Relaxed point defects in TiSi2O6 (C2/c)

Each is one defect in a periodic cell, named by the atoms that it adds and removes. Nearby atoms may have rearranged, and its site needn't be the most stable one. Unless it was free, the lattice is the bulk crystal's, which may come from another functional.

Co in place of one Ti atom (CoO48Si16Ti7, atomic moments summing to 2.9 μB), loosely relaxed in r2SCAN:
72
Lattice="-9.6145 0 -0.0098 -1.8157 8.7293 4.9923 1.8157 8.7293 -4.9923" pbc="T T T"
O -4.458 8.787 -4.786
O -6.961 8.162 -4.307
Co -8.176 9.641 -3.848
Si -5.399 8.024 -3.723
Si -1.509 7.99 -3.742
O -4.876 6.496 -3.585
O -0.023 10.735 -3.608
O 0.024 8.042 -3.172
O -2.471 8.776 -2.71
O -0.534 4.292 -2.286
O -5.354 8.724 -2.284
O -0.523 12.959 -2.285
O -7.875 9.386 -1.883
O -3.014 4.973 -1.816
O -3.006 13.689 -1.836
O -7.726 6.653 -1.395
O -2.988 10.969 -1.388
Si -7.209 5.127 -1.261
Ti 0.452 7.804 -1.294
Si -6.346 9.515 -1.283
Si -2.432 9.451 -1.252
Si -7.221 13.83 -1.25
Si -1.461 13.782 -1.26
Ti -4.35 3.428 -1.241
Si -1.469 5.076 -1.23
Ti -4.361 12.17 -1.249
O -5.751 2.252 -1.11
O -0.92 6.593 -1.085
O -5.793 11.034 -1.144
O -0.907 15.306 -1.133
O -5.672 4.973 -0.669
O -0.893 9.332 -0.674
O -5.687 13.724 -0.665
O -8.171 4.347 -0.223
O -3.374 8.661 -0.206
O -8.176 13.043 -0.22
O -1.415 4.366 0.214
O -6.295 8.855 0.187
O -1.443 13.131 0.209
O -3.901 3.712 0.673
O -8.745 8.129 0.653
O -3.94 12.485 0.667
O -8.654 2.128 1.055
O -3.841 6.463 1.117
O -8.68 10.854 1.107
O -3.898 15.209 1.097
Si -2.349 3.543 1.245
Si -8.135 3.662 1.23
Ti -5.249 5.304 1.245
Si -7.206 8.023 1.229
Ti -0.449 9.663 1.231
Si -2.4 12.349 1.248
Si -8.135 12.373 1.242
Si -3.314 7.988 1.25
Ti -5.28 14.039 1.262
O -6.621 6.512 1.36
O -1.865 10.824 1.378
O -6.597 3.781 1.816
O -1.772 8.107 1.827
O -6.598 12.493 1.829
O -9.085 4.442 2.275
O -4.237 8.778 2.312
O -9.078 13.173 2.278
O -7.162 8.678 2.7
O -9.651 9.341 3.152
O -9.568 6.632 3.627
O -4.766 10.986 3.588
Ti -1.36 7.788 3.725
Si -8.115 9.464 3.738
Si -4.235 9.474 3.765
O -2.679 9.348 4.342
O -5.185 8.678 4.788

Co in place of one Ti atom (CoO48Si16Ti7, charge +2, atomic moments summing to 2.7 μB), loosely relaxed in r2SCAN:
72
Lattice="-9.6145 0 -0.0098 -1.8157 8.7293 4.9923 1.8157 8.7293 -4.9923" pbc="T T T"
O -4.472 8.82 -4.782
O -6.977 8.172 -4.274
Si -1.501 8.033 -3.78
Si -5.39 8.033 -3.721
Co 1.362 9.559 -3.745
O -4.858 6.51 -3.611
O 0.034 10.775 -3.596
O 0.086 8.172 -3.227
O -2.419 8.821 -2.72
O -0.521 4.307 -2.288
O -5.324 8.723 -2.277
O -0.507 12.966 -2.279
O -7.844 9.359 -1.917
O -3.019 4.997 -1.833
O -3.011 13.67 -1.845
O -7.789 6.584 -1.367
O -2.994 10.973 -1.362
Ti -4.346 3.45 -1.269
Si -7.235 5.057 -1.254
Si -1.478 5.093 -1.264
Si -6.296 9.509 -1.268
Si -1.471 13.785 -1.254
Ti -9.166 7.789 -1.234
Si -2.417 9.464 -1.243
Ti -4.361 12.179 -1.24
Si -7.228 13.824 -1.245
O -5.713 2.243 -1.147
O -0.946 6.629 -1.149
O -5.811 11.036 -1.13
O -0.916 15.311 -1.142
O -5.695 4.941 -0.664
O -0.869 9.349 -0.676
O -5.687 13.727 -0.676
O -8.2 4.239 -0.229
O -3.354 8.646 -0.216
O -8.186 13.04 -0.22
O -1.404 4.408 0.202
O -6.314 8.816 0.177
O -1.433 13.13 0.208
O -3.893 3.725 0.666
O -8.757 8.099 0.652
O -3.935 12.509 0.666
O -8.742 2.047 1.089
O -3.869 6.471 1.129
O -8.659 10.832 1.101
O -3.849 15.24 1.102
Si -2.354 3.619 1.23
Ti -5.261 5.29 1.242
Si -7.212 7.986 1.235
Si -3.31 7.988 1.249
Ti -0.454 9.68 1.247
Si -8.127 12.361 1.235
Si -2.395 12.359 1.248
Ti -5.261 14.059 1.242
Si -8.169 3.62 1.253
O -6.656 6.469 1.356
O -1.864 10.83 1.382
O -6.631 3.725 1.818
O -1.766 8.099 1.832
O -6.587 12.509 1.817
O -9.12 4.409 2.282
O -4.208 8.818 2.306
O -9.09 13.131 2.276
O -7.168 8.645 2.7
O -9.652 9.349 3.159
O -9.575 6.63 3.631
O -4.711 11.037 3.614
Ti -1.357 7.789 3.717
Si -8.105 9.463 3.726
Si -4.226 9.51 3.752
O -2.679 9.358 4.401
O -5.198 8.724 4.761

Cr in place of one Si atom (CrO48Si15Ti8, charge +2), loosely relaxed in r2SCAN:
72
Lattice="-9.6145 0 -0.0098 -1.8157 8.7293 4.9923 1.8157 8.7293 -4.9923" pbc="T T T"
O -4.441 8.777 -4.775
O -6.942 8.143 -4.33
Si -1.57 7.992 -3.775
Si -5.4 7.997 -3.743
Ti 1.207 9.485 -3.716
O -4.896 6.455 -3.618
O -0.011 10.827 -3.605
O -0.013 8.094 -3.176
O -2.465 8.82 -2.73
O -0.524 4.324 -2.256
O -5.346 8.67 -2.287
O -0.534 13.015 -2.276
O -7.828 9.356 -1.862
O -3.039 13.686 -1.867
O -3.032 4.979 -1.809
Si -7.153 5.182 -1.362
O -7.76 6.658 -1.422
O -2.938 11.01 -1.384
Ti -4.356 3.398 -1.252
Si -2.404 9.479 -1.268
Si -1.492 13.818 -1.254
Si -1.496 5.095 -1.224
Ti 0.415 7.803 -1.179
Si -6.289 9.461 -1.248
Si -7.207 13.877 -1.188
O -5.765 2.25 -1.103
O -0.953 6.62 -1.072
O -5.743 10.993 -1.137
Ti -4.321 12.147 -1.123
O -0.946 15.342 -1.139
O -5.683 4.987 -0.687
O -0.866 9.345 -0.677
O -5.663 13.706 -0.687
O -8.18 4.347 -0.302
O -3.366 8.706 -0.235
O -8.157 13.003 -0.245
O -1.426 4.404 0.231
O -6.26 8.795 0.21
O -1.468 13.175 0.216
O -3.936 3.754 0.668
O -8.737 8.093 0.676
O -3.93 12.46 0.714
O -8.648 2.1 1.034
O -3.807 6.499 1.067
O -8.645 10.815 1.098
O -3.9 15.196 1.122
Cr -8.135 3.617 1.182
Ti -5.176 5.373 1.214
Si -3.309 8.043 1.22
Si -8.111 12.331 1.219
Si -2.399 3.618 1.256
Si -7.187 7.992 1.257
Ti -10.06 9.674 1.258
Si -2.366 12.373 1.283
Ti -5.295 14.035 1.291
O -6.639 6.462 1.373
O -1.831 10.852 1.404
O -6.597 3.667 1.726
O -1.78 8.142 1.82
O -6.583 12.47 1.819
O -9.069 13.158 2.23
O -9.074 4.457 2.268
O -4.286 8.789 2.256
O -7.156 8.658 2.715
O -9.65 9.344 3.167
O -9.572 6.634 3.587
O -4.768 10.979 3.609
Ti -1.385 7.805 3.724
Si -8.107 9.447 3.748
Si -4.258 9.448 3.717
O -2.721 9.312 4.33
O -5.205 8.653 4.752

Cr in place of one Si atom (CrO48Si15Ti8, atomic moments summing to 1.8 μB), loosely relaxed in r2SCAN:
72
Lattice="-9.6145 0 -0.0098 -1.8157 8.7293 4.9923 1.8157 8.7293 -4.9923" pbc="T T T"
O -4.468 8.786 -4.767
O -6.953 8.065 -4.313
Si -5.409 7.974 -3.734
Si -1.531 7.968 -3.745
Ti 1.299 9.573 -3.743
O -4.84 6.461 -3.591
O -0.091 10.767 -3.62
O 0.005 8.066 -3.153
O -2.471 8.774 -2.715
O -0.538 4.274 -2.289
O -5.378 8.656 -2.276
O -0.542 12.956 -2.278
O -3.01 4.94 -1.812
O -7.868 9.349 -1.829
O -3.005 13.71 -1.828
O -7.706 6.692 -1.419
O -2.968 10.97 -1.387
Si -7.18 5.166 -1.319
Si -2.426 9.45 -1.256
Si -6.324 9.489 -1.267
Ti -4.349 12.174 -1.27
Ti -4.361 3.405 -1.249
Si -1.468 5.05 -1.227
Ti -9.167 7.783 -1.232
O -5.786 11.02 -1.214
Si -1.466 13.784 -1.25
Si -7.202 13.881 -1.226
O -5.786 2.263 -1.09
O -0.914 6.567 -1.068
O -0.897 15.295 -1.129
O -5.668 4.992 -0.694
O -0.888 9.32 -0.669
O -5.666 13.715 -0.665
O -8.212 4.382 -0.353
O -3.371 8.651 -0.221
O -8.156 13.041 -0.238
O -1.429 4.337 0.216
O -6.27 8.885 0.223
O -1.444 13.12 0.214
O -3.935 3.731 0.654
O -8.731 8.124 0.672
O -3.941 12.465 0.665
O -8.707 1.964 1.025
O -3.802 6.433 1.09
O -8.699 10.862 1.104
O -3.868 15.173 1.134
Cr -8.174 3.599 1.193
Si -2.406 3.571 1.249
Ti -5.248 5.312 1.231
Si -3.31 7.967 1.232
Si -2.404 12.336 1.245
Si -8.126 12.371 1.22
Si -7.185 8.042 1.251
Ti -0.462 9.662 1.253
Ti -5.26 14.003 1.267
O -6.604 6.533 1.359
O -1.879 10.809 1.379
O -6.507 3.796 1.822
O -1.778 8.111 1.824
O -6.592 12.462 1.818
O -9.053 13.228 2.217
O -9.138 4.554 2.275
O -4.29 8.726 2.267
O -7.168 8.694 2.721
O -9.665 9.353 3.165
O -4.808 10.928 3.589
O -9.527 6.68 3.654
Ti -1.367 7.79 3.747
Si -4.263 9.408 3.722
Si -8.132 9.466 3.761
O -2.726 9.283 4.308
O -5.201 8.615 4.77

Cr in place of one Si atom (CrO48Si15Ti8, charge -2), loosely relaxed in r2SCAN:
72
Lattice="-9.6145 0 -0.0098 -1.8157 8.7293 4.9923 1.8157 8.7293 -4.9923" pbc="T T T"
O -4.476 8.793 -4.759
O -6.939 7.996 -4.312
O -6.842 10.554 -3.903
Ti 1.32 9.545 -3.759
Si -5.403 7.969 -3.716
Si -1.522 7.955 -3.737
O -4.81 6.478 -3.568
O -0.061 10.786 -3.598
O 0.003 8.016 -3.148
O -2.473 8.761 -2.714
O -0.54 4.327 -2.277
O -5.4 8.654 -2.254
O -0.544 12.966 -2.249
O -3.015 4.936 -1.801
O -7.906 9.253 -1.813
O -2.982 13.841 -1.81
O -3.028 10.971 -1.428
O -5.971 11.093 -1.387
Ti -4.393 12.279 -1.402
O -7.841 6.517 -1.303
Si -6.374 9.536 -1.299
Si -2.45 9.486 -1.269
Ti -4.338 3.431 -1.226
Si -1.482 5.081 -1.204
Ti -9.17 7.749 -1.215
Si -1.464 13.827 -1.238
Si -7.249 13.894 -1.201
O -5.758 2.27 -1.06
Si -7.262 4.991 -1.142
O -0.851 15.318 -1.127
O -1.011 6.617 -1.047
O -5.654 4.998 -0.703
O -0.912 9.354 -0.674
O -5.7 13.738 -0.659
O -3.38 8.687 -0.215
O -8.11 4.162 -0.104
O -8.221 13.195 -0.117
O -1.408 4.377 0.234
O -6.279 9.006 0.225
O -1.462 13.165 0.23
O -3.869 3.741 0.642
O -8.714 8.156 0.68
O -3.963 12.482 0.686
O -3.673 6.427 1.047
O -8.684 10.886 1.059
O -3.871 15.172 1.115
Ti -5.195 5.349 1.186
Si -3.27 7.969 1.219
Si -7.161 8.102 1.242
Ti -0.468 9.694 1.229
Si -2.354 3.585 1.27
O -6.522 6.625 1.322
Si -8.157 12.399 1.28
Si -2.433 12.377 1.253
Ti -5.248 13.972 1.258
O -1.873 10.862 1.392
Cr -8.001 3.374 1.585
O -6.271 3.861 1.732
O -1.749 8.158 1.81
O -6.609 12.476 1.834
O -4.28 8.68 2.27
O -9.166 4.473 2.358
O -9.114 13.112 2.35
O -7.159 8.731 2.726
O -9.649 9.392 3.164
O -9.498 6.708 3.593
O -4.798 10.912 3.555
Ti -10.948 7.826 3.737
Si -4.248 9.402 3.712
Si -8.128 9.493 3.774
O -2.709 9.291 4.271
O -5.179 8.622 4.78

Cr in place of one Si atom (CrO48Si15Ti8, charge -1, atomic moments summing to 2.7 μB), loosely relaxed in r2SCAN:
72
Lattice="-9.6145 0 -0.0098 -1.8157 8.7293 4.9923 1.8157 8.7293 -4.9923" pbc="T T T"
O -4.49 8.766 -4.772
O -6.975 7.958 -4.31
Ti 1.274 9.543 -3.79
Si -5.433 7.946 -3.738
Si -1.541 7.941 -3.732
O -4.829 6.452 -3.573
O -0.135 10.736 -3.643
O -0.015 7.999 -3.142
O -2.481 8.769 -2.712
O -0.536 4.313 -2.282
O -5.41 8.628 -2.274
O -0.537 12.901 -2.259
O -7.898 9.329 -1.858
O -3.013 4.913 -1.793
O -2.962 13.77 -1.783
O -5.855 11.112 -1.553
Si -6.353 9.572 -1.357
O -3.002 10.968 -1.394
O -7.781 6.612 -1.319
Si -2.44 9.456 -1.255
Ti -4.302 12.277 -1.317
Si -7.194 13.888 -1.252
Ti -4.368 3.402 -1.221
Si -7.244 5.069 -1.213
Si -1.473 5.058 -1.199
Ti -9.171 7.766 -1.225
Si -1.423 13.766 -1.231
O -0.829 15.26 -1.133
O -5.813 2.286 -1.032
O -0.963 6.586 -1.026
O -5.668 5.005 -0.679
O -0.906 9.34 -0.664
O -5.664 13.704 -0.642
O -8.165 4.205 -0.265
O -3.382 8.654 -0.218
O -8.159 13.106 -0.211
O -1.433 4.326 0.226
O -6.284 9.123 0.195
O -1.423 13.098 0.233
O -3.927 3.729 0.656
O -8.693 8.198 0.663
O -3.937 12.469 0.672
O -8.732 1.767 0.847
O -3.692 6.396 1.073
O -8.742 10.917 1.103
Ti -5.236 5.37 1.205
Si -3.281 7.943 1.223
Si -7.135 8.186 1.215
Si -8.153 12.421 1.241
O -3.887 15.151 1.155
Si -2.401 3.549 1.252
O -6.474 6.71 1.299
Ti -0.472 9.683 1.253
Si -2.409 12.345 1.266
Ti -5.273 13.976 1.287
Cr -8.092 3.373 1.372
O -1.906 10.813 1.41
O -1.758 8.126 1.815
O -6.614 12.457 1.836
O -6.397 3.957 1.86
O -4.312 8.661 2.248
O -9.103 4.579 2.273
O -9.066 13.256 2.259
O -7.15 8.794 2.708
O -9.663 9.363 3.158
O -9.477 6.708 3.646
O -4.855 10.875 3.569
Ti -10.95 7.785 3.737
Si -4.292 9.358 3.702
Si -8.146 9.493 3.776
O -2.756 9.229 4.255
O -5.215 8.569 4.771

Cr in place of one Si atom (CrO96Si31Ti16, charge +1, atomic moments summing to 0.9 μB), relaxed in r2SCAN:
144
Lattice="11.4302 0 -4.9825 7.7988 -8.7293 5.0021 -7.7988 -8.7293 -5.0021" pbc="T T T"
O 4.496 -9.348 -9.313
Ti 3.084 -7.919 -8.736
O 1.829 -9.347 -8.173
O -0.639 -8.656 -7.713
O 6.082 -8.789 -7.274
O 8.413 -12.478 -6.805
O 3.603 -8.108 -6.842
O 8.399 -3.755 -6.827
O 3.67 -10.825 -6.375
O 8.464 -6.473 -6.364
Si 4.217 -12.35 -6.251
Ti 7.078 -14.024 -6.237
Ti 2.267 -9.667 -6.199
Si -0.599 -7.995 -6.247
Si 5.14 -7.994 -6.24
Si 9.015 -7.999 -6.241
Ti 7.088 -5.299 -6.188
O 0.878 -10.836 -6.093
O 5.668 -6.46 -6.136
O 5.753 -12.477 -5.659
O 0.942 -8.121 -5.667
O 5.752 -3.744 -5.652
O 3.263 -13.142 -5.221
O -1.549 -8.79 -5.219
O 8.063 -8.786 -5.207
O 3.253 -4.403 -5.189
O 10.01 -13.028 -4.762
O -4.444 -8.67 -4.784
O 5.172 -8.642 -4.774
O 9.975 -4.294 -4.77
O 7.513 -13.705 -4.315
O 2.697 -9.338 -4.314
O 12.309 -9.333 -4.309
O 7.498 -4.979 -4.301
O 12.456 -15.451 -3.986
O -2.047 -10.976 -3.881
O 7.575 -10.979 -3.876
O 2.76 -6.613 -3.886
O 12.374 -6.609 -3.867
O 7.56 -2.258 -3.869
Cr 12.874 -13.871 -3.765
Si 3.312 -13.817 -3.767
Si -1.51 -9.454 -3.756
Si 8.075 -0.734 -3.757
Si 9.046 -13.816 -3.734
Ti 6.176 -12.147 -3.741
Si -5.389 -9.467 -3.749
Si 8.109 -9.454 -3.746
Si 4.241 -9.447 -3.729
Ti 1.357 -7.779 -3.739
Ti 10.981 -7.782 -3.728
Si -0.578 -5.089 -3.747
Si 3.296 -5.093 -3.734
Si 9.046 -5.091 -3.721
Si 12.916 -5.087 -3.739
Ti 6.157 -3.423 -3.707
O 9.635 -15.332 -3.604
O -4.853 -10.987 -3.611
O 4.778 -10.97 -3.601
O -0.044 -6.614 -3.618
O 9.577 -6.613 -3.594
O 4.764 -2.246 -3.606
O 4.844 -13.7 -3.169
O 0.027 -9.325 -3.163
O 9.645 -9.327 -3.157
O 4.837 -4.965 -3.156
O 2.367 -13 -2.74
O 11.936 -12.999 -2.657
O -2.457 -8.655 -2.722
O 7.16 -8.655 -2.715
O 2.347 -4.302 -2.703
O 11.969 -4.287 -2.708
O 9.091 -13.158 -2.27
O -0.531 -13.148 -2.276
O 4.272 -8.774 -2.273
O 13.886 -8.786 -2.262
O -0.545 -4.428 -2.283
O 9.082 -4.415 -2.266
O 6.601 -12.483 -1.825
O 1.781 -8.098 -1.824
O 11.399 -8.106 -1.812
O 6.595 -3.743 -1.808
O 6.663 -15.202 -1.379
O 1.88 -10.789 -1.404
O 11.48 -10.799 -1.364
O 6.662 -6.458 -1.385
O 16.278 -6.471 -1.37
O 1.859 -2.104 -1.386
Ti 5.267 -14.031 -1.254
Si 2.435 -12.294 -1.309
Si 7.198 -7.98 -1.258
Si 16.795 -7.996 -1.253
Si 3.321 -16.719 -1.237
Si -1.479 -12.352 -1.243
Si 8.138 -12.359 -1.237
Si 12.008 -12.301 -1.169
Ti 0.446 -9.639 -1.245
Ti 10.052 -9.635 -1.237
Si 3.32 -7.986 -1.236
Si 12.937 -7.99 -1.226
Ti 5.257 -5.296 -1.229
Si -1.488 -3.631 -1.249
Si 2.395 -3.629 -1.245
Si 8.135 -3.632 -1.224
O 3.861 -15.195 -1.098
O -0.93 -10.834 -1.104
O 8.68 -10.836 -1.106
O 3.858 -6.464 -1.102
O 13.48 -6.468 -1.094
O -0.947 -2.108 -1.125
O 3.936 -12.464 -0.677
O -0.878 -8.111 -0.672
O 8.734 -8.106 -0.664
O 3.932 -3.749 -0.661
O 1.4 -13.092 -0.297
O 6.248 -8.773 -0.223
O 15.854 -8.793 -0.212
O 1.439 -4.418 -0.216
O 8.175 -13.028 0.224
O 3.364 -8.657 0.223
O 12.982 -8.662 0.234
O 8.175 -4.3 0.234
O 5.682 -13.686 0.667
O 10.487 -9.322 0.682
O 5.685 -4.968 0.683
O 5.776 -10.967 1.097
O 10.559 -6.603 1.113
Ti 4.386 -12.118 1.234
Si 6.299 -9.435 1.236
Si 2.417 -9.451 1.259
Si 12.024 -9.448 1.266
Ti 9.163 -7.774 1.26
Si 7.222 -5.09 1.268
Ti 4.356 -3.421 1.258
O 2.966 -10.977 1.387
O 7.759 -6.613 1.401
O 3.046 -13.713 1.818
O 7.832 -9.325 1.828
O 3.024 -4.97 1.833
O 5.335 -8.665 2.273
O 12.069 -8.779 2.726
O 9.581 -8.109 3.178
Ti 8.258 -9.671 3.731
O 6.902 -8.137 4.333

Fe in place of one Ti atom (FeO48Si16Ti7, charge +2), loosely relaxed in r2SCAN:
72
Lattice="-9.6145 0 -0.0098 -1.8157 8.7293 4.9923 1.8157 8.7293 -4.9923" pbc="T T T"
O -4.469 8.825 -4.773
O -6.962 8.184 -4.281
Si -1.504 8.017 -3.765
Fe -8.251 9.559 -3.755
Si -5.382 8.018 -3.724
O -4.855 6.495 -3.62
O 0.065 10.792 -3.639
O 0.076 8.182 -3.21
O -2.42 8.821 -2.716
O -0.522 4.299 -2.278
O -5.32 8.688 -2.268
O -0.515 12.956 -2.269
O -7.823 9.319 -1.938
O -3.022 4.981 -1.825
O -3.012 13.667 -1.836
O -7.792 6.578 -1.371
O -2.985 10.969 -1.357
Ti -4.349 3.442 -1.26
Si -7.23 5.053 -1.258
Si -1.481 5.085 -1.257
Si -6.283 9.482 -1.259
Ti -9.173 7.77 -1.222
Si -2.41 9.461 -1.238
Ti -4.355 12.168 -1.238
Si -7.221 13.812 -1.241
Si -1.473 13.775 -1.241
O -5.716 2.239 -1.144
O -0.957 6.621 -1.131
O -5.803 11.011 -1.124
O -0.907 15.299 -1.132
O -5.691 4.94 -0.663
O -0.86 9.344 -0.675
O -5.68 13.71 -0.674
O -8.189 4.235 -0.229
O -3.346 8.641 -0.212
O -8.18 13.029 -0.219
O -1.406 4.41 0.214
O -6.305 8.797 0.188
O -1.434 13.122 0.219
O -3.893 3.72 0.67
O -8.754 8.091 0.657
O -3.935 12.497 0.673
O -8.774 2.065 1.128
O -3.865 6.46 1.129
O -8.653 10.822 1.099
O -3.844 15.222 1.122
Si -2.356 3.61 1.24
Ti -5.259 5.282 1.247
Si -7.212 7.974 1.245
Ti -10.066 9.683 1.242
Si -8.124 12.351 1.237
Ti -5.258 14.043 1.247
Si -8.163 3.614 1.252
Si -3.309 7.977 1.251
Si -2.395 12.35 1.258
O -6.657 6.456 1.367
O -1.865 10.82 1.396
O -6.626 3.716 1.823
O -1.766 8.09 1.838
O -6.584 12.498 1.821
O -9.113 4.405 2.282
O -4.213 8.799 2.31
O -9.085 13.125 2.275
O -7.174 8.636 2.709
O -9.659 9.343 3.17
O -9.561 6.619 3.623
O -4.713 11.014 3.621
Ti -10.961 7.767 3.705
Si -8.109 9.461 3.732
Si -4.24 9.485 3.756
O -2.696 9.313 4.433
O -5.202 8.688 4.764

Fe in place of one Ti atom (FeO48Si16Ti7, charge +4, atomic moments summing to 3.7 μB), loosely relaxed in r2SCAN:
72
Lattice="-9.6145 0 -0.0098 -1.8157 8.7293 4.9923 1.8157 8.7293 -4.9923" pbc="T T T"
O -4.457 8.818 -4.769
O -6.975 8.174 -4.273
Si -1.493 8.035 -3.783
Si -5.398 8.035 -3.719
Fe 1.36 9.6 -3.747
O -4.856 6.51 -3.62
O 0.039 10.775 -3.585
O 0.085 8.172 -3.227
O -2.434 8.817 -2.733
O -0.517 4.297 -2.278
O -5.322 8.713 -2.266
O -0.512 12.975 -2.27
O -7.845 9.371 -1.912
O -3.011 4.989 -1.835
O -3.013 13.663 -1.841
O -7.77 6.599 -1.38
O -3 10.966 -1.354
Ti -4.337 3.458 -1.26
Si -7.241 5.067 -1.252
Ti -9.151 7.803 -1.263
Si -6.301 9.507 -1.266
Si -2.425 9.454 -1.254
Si -7.236 13.825 -1.264
Si -1.467 13.794 -1.255
O -5.707 2.237 -1.156
Si -1.471 5.094 -1.245
O -0.93 6.628 -1.17
Ti -4.369 12.186 -1.249
O -5.804 11.034 -1.132
O -0.934 15.326 -1.129
O -5.695 4.935 -0.666
O -0.881 9.336 -0.667
O -5.696 13.719 -0.673
O -8.196 4.249 -0.237
O -3.36 8.63 -0.225
O -8.191 13.031 -0.229
O -1.405 4.415 0.216
O -6.299 8.825 0.189
O -1.427 13.139 0.216
O -8.745 8.109 0.641
O -3.888 3.727 0.668
O -3.93 12.516 0.663
O -8.747 2.046 1.076
O -3.879 6.468 1.139
O -8.667 10.835 1.112
O -3.85 15.239 1.111
Si -8.184 3.607 1.237
Si -2.34 3.606 1.247
Ti -5.261 5.259 1.243
Si -7.205 7.986 1.234
Si -3.318 7.985 1.25
Ti -10.067 9.638 1.236
Si -8.131 12.364 1.232
Ti -5.26 14.056 1.242
O -6.645 6.468 1.345
Si -2.392 12.361 1.252
O -1.856 10.832 1.371
O -6.636 3.728 1.816
O -1.778 8.109 1.843
O -6.592 12.519 1.821
O -9.12 4.413 2.27
O -4.221 8.827 2.295
O -9.097 13.14 2.268
O -7.161 8.632 2.709
O -9.64 9.336 3.15
O -4.72 11.035 3.615
O -9.59 6.63 3.65
Ti -1.37 7.801 3.748
Si -8.097 9.455 3.737
Si -4.221 9.509 3.75
O -2.676 9.37 4.393
O -5.2 8.714 4.749

Mn in place of one Si atom (MnO48Si15Ti8, charge +3), loosely relaxed in r2SCAN:
72
Lattice="-9.6145 0 -0.0098 -1.8157 8.7293 4.9923 1.8157 8.7293 -4.9923" pbc="T T T"
O -4.431 8.746 -4.777
O -6.943 8.159 -4.335
Si -1.598 7.999 -3.779
Si -5.403 7.981 -3.747
Ti 1.169 9.425 -3.704
O -4.933 6.424 -3.632
O -0.004 10.812 -3.603
O -0.035 8.072 -3.17
O -2.467 8.854 -2.738
O -5.335 8.647 -2.29
O -0.536 12.997 -2.264
O -0.521 4.349 -2.233
O -7.807 9.367 -1.886
O -3.046 13.686 -1.882
O -3.044 4.982 -1.789
Si -7.139 5.203 -1.399
O -7.775 6.659 -1.437
O -2.905 11.046 -1.381
Si -6.268 9.453 -1.255
Si -2.393 9.505 -1.274
Si -1.494 13.816 -1.254
Ti -4.352 3.372 -1.244
Si -1.509 5.105 -1.2
Ti 0.388 7.811 -1.151
O -5.705 10.984 -1.154
Si -7.199 13.887 -1.16
O -0.945 15.342 -1.159
O -5.761 2.233 -1.09
Ti -4.297 12.152 -1.071
O -0.971 6.631 -1.038
O -5.702 4.97 -0.679
O -0.856 9.354 -0.679
O -5.651 13.7 -0.699
O -8.201 4.387 -0.295
O -3.366 8.746 -0.242
O -8.148 12.985 -0.25
O -1.429 4.4 0.248
O -6.259 8.789 0.202
O -1.485 13.204 0.228
O -3.942 3.751 0.677
O -8.733 8.083 0.679
O -3.927 12.453 0.75
O -8.663 2.138 0.983
O -3.784 6.519 1.038
O -8.623 10.793 1.096
O -3.935 15.205 1.139
Mn -8.16 3.636 1.157
Ti -5.143 5.403 1.21
Si -3.306 8.072 1.205
Si -8.1 12.307 1.218
Si -2.404 3.601 1.267
Si -7.178 7.987 1.256
Ti -10.056 9.68 1.267
Si -2.352 12.389 1.309
Ti -5.303 14.028 1.322
O -6.63 6.453 1.366
O -1.806 10.874 1.424
O -6.641 3.65 1.669
O -1.779 8.156 1.815
O -6.58 12.46 1.827
O -4.289 8.795 2.247
O -9.076 13.135 2.224
O -9.067 4.458 2.253
O -7.146 8.647 2.713
O -9.644 9.338 3.17
O -9.574 6.624 3.568
O -4.756 10.979 3.616
Ti -1.397 7.813 3.708
Si -4.26 9.44 3.712
Si -8.098 9.427 3.75
O -2.722 9.3 4.328
O -5.207 8.644 4.744

Mn in place of one Si atom (MnO48Si15Ti8, charge -1, atomic moments summing to 3.8 μB), loosely relaxed in r2SCAN:
72
Lattice="-9.6145 0 -0.0098 -1.8157 8.7293 4.9923 1.8157 8.7293 -4.9923" pbc="T T T"
O -4.492 8.781 -4.779
O -6.973 7.967 -4.319
Ti 1.255 9.522 -3.805
Si -1.553 7.949 -3.731
Si -5.432 7.956 -3.746
O -4.831 6.463 -3.571
O -0.156 10.717 -3.643
O -0.031 7.987 -3.13
O -2.49 8.787 -2.718
O -0.526 4.349 -2.269
O -5.411 8.641 -2.284
O -0.551 12.876 -2.247
O -7.903 9.308 -1.869
O -3.015 4.918 -1.793
O -2.95 13.808 -1.761
O -5.865 11.14 -1.641
Si -6.361 9.598 -1.388
O -3.012 10.979 -1.388
O -7.825 6.559 -1.298
Si -2.444 9.467 -1.258
Ti -4.274 12.319 -1.319
Si -7.214 13.9 -1.251
Ti -4.353 3.407 -1.218
Si -7.246 5.033 -1.181
Si -1.482 5.071 -1.184
Ti 0.437 7.758 -1.206
Si -1.404 13.779 -1.227
O -0.791 15.264 -1.16
O -5.798 2.295 -1.032
O -0.991 6.604 -0.994
O -5.665 5.012 -0.672
O -0.909 9.353 -0.668
O -5.675 13.696 -0.639
O -8.135 4.147 -0.21
O -3.382 8.661 -0.221
O -8.18 13.168 -0.17
O -1.431 4.313 0.225
O -6.279 9.186 0.177
O -1.409 13.138 0.249
O -3.918 3.735 0.652
O -8.674 8.214 0.652
O -3.92 12.49 0.674
O -8.802 1.793 0.876
O -3.652 6.395 1.07
O -8.717 10.917 1.07
Ti -5.212 5.395 1.199
Si -3.264 7.948 1.218
Si -7.112 8.224 1.196
Ti -0.463 9.704 1.238
O -3.904 15.163 1.153
Si -2.394 3.538 1.258
O -6.431 6.756 1.269
Si -8.153 12.426 1.25
Si -2.394 12.38 1.278
Ti -5.282 13.983 1.284
Mn -8.056 3.348 1.411
O -1.88 10.85 1.416
O -1.742 8.15 1.803
O -6.612 12.468 1.839
O -6.349 4.006 1.874
O -4.304 8.656 2.242
O -9.172 4.579 2.299
O -9.085 13.194 2.304
O -7.135 8.815 2.696
O -9.65 9.387 3.148
O -4.848 10.875 3.559
O -9.443 6.743 3.654
Ti -10.922 7.799 3.72
Si -4.291 9.357 3.695
Si -8.134 9.506 3.767
O -2.756 9.228 4.25
O -5.212 8.572 4.769
